Relaxed structures: P3121 Te(10-10) on C2/c YNbO4(010)

4 cells of Te(10-10) on 4 of YNbO4(010), with [2-423] along [101]; the film is strained by +3.2% and −2.5% in the plane and +0.4% along its normal. The learned potential PET-MAD placed the film on the substrate, for up to three pairs of terminations. DFT then relaxed up to 6 Å on each side of the interface, with the rest of the substrate held and the rest of the film rigid, and the same atoms of each slab alone.

The interface (Nb32O128Te72Y32), relaxed in r2SCAN+rVV10:
264
Lattice="0.8027 10.5399 0 -9.7445 5.2699 0 0 0 60.48" pbc="T T F"
O -4.921 4.184 7.704
O 0.152 4.184 7.704
O -6.953 6.367 7.702
O -1.88 6.367 7.702
O -4.519 9.454 7.704
O 0.554 9.454 7.704
O -6.551 11.637 7.702
O -1.478 11.637 7.702
Y -3.603 2.636 8.693
Y -8.275 7.906 8.693
Y -3.202 7.906 8.693
Y -7.874 13.176 8.693
Nb -5.94 5.272 8.758
Nb -0.867 5.273 8.758
Nb -5.539 10.542 8.758
Nb -0.466 10.542 8.758
O -0.041 1.264 9.585
O -7.162 4.005 9.579
O -2.089 4.005 9.579
O -4.713 6.534 9.585
O 0.36 6.534 9.585
O -6.76 9.275 9.579
O -1.687 9.275 9.579
O -4.311 11.804 9.585
O -4.572 3.956 10.391
O -7.303 6.584 10.391
O -2.23 6.584 10.391
O -9.244 9.226 10.391
O -4.171 9.226 10.391
O -6.902 11.854 10.391
O -1.829 11.854 10.391
O -8.843 14.496 10.391
Nb -8.476 5.271 11.166
Nb -3.404 5.271 11.166
Nb -8.075 10.541 11.166
Nb -3.002 10.541 11.166
Y -1.066 2.635 11.414
Y -5.737 7.905 11.414
Y -0.665 7.905 11.414
Y -5.336 13.175 11.414
O 0.061 0.844 12.29
O -7.269 4.426 12.288
O -2.196 4.426 12.288
O -4.61 6.114 12.29
O 0.463 6.114 12.29
O -6.868 9.696 12.288
O -1.795 9.696 12.288
O -4.209 11.384 12.29
O -2.41 1.791 13.174
O -4.798 3.478 13.174
O -7.081 7.061 13.174
O -2.008 7.061 13.174
O -9.47 8.748 13.174
O -4.397 8.748 13.174
O -6.68 12.331 13.174
O -9.069 14.018 13.174
Y -5.94 5.27 14.072
Y -0.867 5.27 14.072
Y -5.538 10.54 14.072
Y -0.466 10.54 14.072
Nb -3.604 2.635 14.313
Nb -8.276 7.905 14.313
Nb -3.203 7.905 14.313
Nb -7.874 13.175 14.313
O -2.443 3.93 15.133
O -9.436 6.609 15.133
O -4.363 6.609 15.133
O -7.115 9.2 15.133
O -2.042 9.2 15.133
O -9.035 11.879 15.133
O -3.962 11.879 15.133
O -6.713 14.47 15.133
O -2.228 1.339 15.828
O -4.98 3.93 15.828
O 0.093 3.93 15.828
O -6.9 6.609 15.828
O -1.827 6.609 15.828
O -4.578 9.2 15.828
O 0.494 9.2 15.828
O -6.499 11.879 15.828
Nb -1.068 2.635 16.648
Nb -5.739 7.905 16.648
Nb -0.666 7.905 16.648
Nb -5.338 13.175 16.648
Y -8.476 5.27 16.889
Y -3.403 5.27 16.889
Y -8.075 10.54 16.889
Y -3.002 10.54 16.889
O 0.127 1.791 17.788
O -2.262 3.479 17.788
O -4.545 7.061 17.788
O 0.528 7.061 17.788
O -6.933 8.748 17.788
O -1.861 8.748 17.788
O -4.143 12.331 17.788
O -6.532 14.018 17.788
O -4.745 4.426 18.637
O 0.327 4.426 18.637
O -7.134 6.114 18.637
O -2.061 6.114 18.637
O -4.344 9.696 18.637
O 0.729 9.696 18.637
O -6.733 11.383 18.637
O -1.66 11.383 18.637
Y -3.604 2.635 19.536
Y -8.276 7.905 19.536
Y -3.203 7.905 19.536
Y -7.874 13.175 19.536
Nb -5.94 5.27 19.777
Nb -0.867 5.27 19.777
Nb -5.538 10.54 19.777
Nb -0.466 10.54 19.777
O -0.108 1.296 20.597
O -7.101 3.974 20.597
O -2.028 3.974 20.597
O -4.779 6.565 20.597
O 0.294 6.565 20.597
O -6.699 9.244 20.597
O -1.626 9.244 20.597
O -4.378 11.835 20.597
O -4.564 3.975 21.291
O -7.316 6.565 21.291
O -2.243 6.565 21.291
O -9.236 9.244 21.291
O -4.163 9.244 21.291
O -6.914 11.835 21.291
O -1.841 11.835 21.291
O -8.834 14.514 21.291
Nb -8.476 5.27 22.111
Nb -3.403 5.27 22.111
Nb -8.075 10.54 22.111
Nb -3.002 10.54 22.111
Y -1.068 2.635 22.353
Y -5.739 7.905 22.353
Y -0.666 7.905 22.353
Y -5.338 13.175 22.353
O -7.282 4.426 23.251
O -2.209 4.426 23.251
O -9.671 6.114 23.251
O -4.598 6.114 23.251
O -6.881 9.696 23.251
O -1.808 9.696 23.251
O -9.269 11.383 23.251
O -4.196 11.383 23.251
O -2.403 1.784 24.128
O -4.803 3.487 24.132
O -7.075 7.055 24.142
O -2.004 7.051 24.11
O -9.473 8.753 24.135
O -4.399 8.756 24.106
O -6.675 12.324 24.114
O -9.069 14.027 24.117
Y -5.942 5.268 25.015
Y -0.866 5.271 25.008
Y -5.54 10.536 25.006
Y -0.456 10.542 25.009
Nb -3.202 7.907 25.239
Nb -7.872 13.172 25.249
Nb -3.604 2.63 25.258
Nb -8.274 7.909 25.27
O -2.416 3.933 26.035
O -9.453 6.601 26.048
O -4.39 6.601 26.021
O -7.092 9.212 26.04
O -2.004 9.204 26.011
O -9.063 11.875 26.019
O -3.982 11.863 26.023
O -6.682 14.473 26.038
O -2.307 1.366 26.846
O -4.907 3.902 26.847
O -1.902 6.621 26.798
O -4.473 9.169 26.786
O 0.578 9.193 26.81
O -6.599 11.902 26.801
O 0.177 3.908 26.852
O -6.964 6.626 26.87
Nb -5.683 7.89 27.625
Nb -0.662 7.905 27.584
Nb -5.378 13.18 27.615
Nb -1.072 2.643 27.653
Y -3.388 5.263 27.738
Y -8.491 5.281 27.772
Y -8.06 10.527 27.785
Y -3.004 10.535 27.751
O -0.062 1.57 28.727
O -2.078 3.73 28.716
O 0.357 6.849 28.668
O -4.638 6.854 28.696
O -6.626 9.024 28.692
O -1.686 8.956 28.663
O -4.419 12.043 28.665
O -6.396 14.228 28.71
Te -8.429 9.053 31.153
Te -2.926 11.752 31.246
Te -5.948 4.963 31.335
Te -0.733 7.627 31.455
Te -8.55 5.502 32.171
Te -5.543 12.212 32.177
Te -1.15 4.314 32.316
Te -3.301 8.26 32.289
Te -6.494 9.713 33.095
Te -1.923 1.745 33.306
Te -4.217 5.786 33.371
Te -8.611 13.596 33.406
Te -4.787 2.797 35.147
Te -7.026 6.762 35.148
Te -9.259 10.705 35.133
Te -1.753 9.379 35.162
Te 0.135 2.102 36.135
Te -2.1 6.055 36.135
Te -4.336 10.007 36.135
Te -6.571 13.96 36.135
Te -2.983 3.584 37.209
Te -5.219 7.537 37.209
Te 0.055 10.172 37.209
Te -7.454 11.489 37.209
Te -5.888 4.728 39.034
Te -0.614 7.363 39.034
Te -8.123 8.681 39.034
Te -2.85 11.316 39.034
Te -0.982 4.078 40.02
Te -8.492 5.396 40.02
Te -3.218 8.031 40.02
Te -5.453 11.983 40.02
Te -1.866 1.608 41.094
Te -4.101 5.561 41.094
Te -6.337 9.513 41.094
Te -8.572 13.466 41.094
Te -4.77 2.752 42.919
Te -7.006 6.704 42.919
Te -1.732 9.339 42.919
Te -9.241 10.657 42.919
Te 0.135 2.102 43.906
Te -2.1 6.055 43.906
Te -4.336 10.007 43.906
Te -6.571 13.96 43.906
Te -2.983 3.584 44.979
Te -5.219 7.537 44.979
Te 0.055 10.172 44.979
Te -7.454 11.489 44.979
Te -5.888 4.728 46.805
Te -0.614 7.363 46.805
Te -8.123 8.681 46.805
Te -2.85 11.316 46.805
Te -0.982 4.078 47.791
Te -8.492 5.396 47.791
Te -3.218 8.031 47.791
Te -5.453 11.983 47.791
Te -1.831 1.564 48.824
Te -4.067 5.516 48.824
Te -6.302 9.469 48.824
Te -8.537 13.421 48.824
Te -6.938 6.465 50.725
Te -1.664 9.1 50.725
Te -9.174 10.417 50.725
Te -3.9 13.052 50.725
Te -1.984 5.744 51.853
Te -9.493 7.061 51.853
Te -4.22 9.696 51.853
Te -6.455 13.649 51.853
Te -2.925 3.296 52.754
Te -5.16 7.249 52.754
Te 0.113 9.884 52.754
Te -7.396 11.201 52.754

The strained slab of P3121 Te(10-10) alone (Te72), relaxed in r2SCAN+rVV10:
72
Lattice="0.8027 10.5399 0 -9.7445 5.2699 0 0 0 34.56" pbc="T T F"
Te -5.951 5.003 6.545
Te -0.678 7.638 6.546
Te -8.187 8.955 6.545
Te -2.913 11.59 6.545
Te -1.001 4.221 7.503
Te -8.51 5.538 7.503
Te -3.237 8.173 7.504
Te -5.471 12.126 7.505
Te -1.893 1.73 8.559
Te -4.128 5.681 8.559
Te -6.364 9.634 8.559
Te -8.599 13.587 8.559
Te -4.747 2.694 10.443
Te -6.982 6.646 10.443
Te -1.709 9.282 10.443
Te -9.218 10.599 10.443
Te -2.058 5.92 11.437
Te -9.568 7.238 11.437
Te -4.294 9.873 11.437
Te -6.529 13.825 11.437
Te -2.942 3.45 12.511
Te -5.177 7.402 12.511
Te 0.096 10.037 12.511
Te -7.413 11.355 12.511
Te -5.846 4.594 14.336
Te -0.573 7.229 14.336
Te -8.082 8.546 14.336
Te -2.808 11.181 14.336
Te -0.941 3.944 15.323
Te -8.45 5.261 15.323
Te -3.176 7.896 15.323
Te -5.412 11.849 15.323
Te -1.824 1.474 16.396
Te -4.059 5.426 16.396
Te -6.295 9.379 16.396
Te -8.53 13.331 16.396
Te -4.728 2.617 18.222
Te -6.964 6.57 18.222
Te -1.69 9.205 18.222
Te -9.199 10.522 18.222
Te -2.058 5.92 19.208
Te -9.568 7.238 19.208
Te -4.294 9.873 19.208
Te -6.529 13.825 19.208
Te -2.942 3.45 20.282
Te -5.177 7.402 20.282
Te 0.096 10.037 20.282
Te -7.413 11.355 20.282
Te -5.846 4.594 22.107
Te -0.573 7.229 22.107
Te -8.082 8.546 22.107
Te -2.808 11.181 22.107
Te -0.941 3.944 23.093
Te -8.45 5.261 23.093
Te -3.176 7.896 23.093
Te -5.412 11.849 23.093
Te -1.789 1.429 24.126
Te -4.025 5.382 24.126
Te -6.26 9.334 24.126
Te -8.496 13.287 24.126
Te -6.896 6.33 26.027
Te -1.623 8.965 26.027
Te -9.132 10.283 26.027
Te -3.858 12.918 26.027
Te -1.942 5.609 27.156
Te -9.452 6.927 27.156
Te -4.178 9.562 27.156
Te -6.413 13.514 27.156
Te -2.883 3.162 28.056
Te -5.119 7.114 28.056
Te 0.155 9.749 28.056
Te -7.354 11.067 28.056
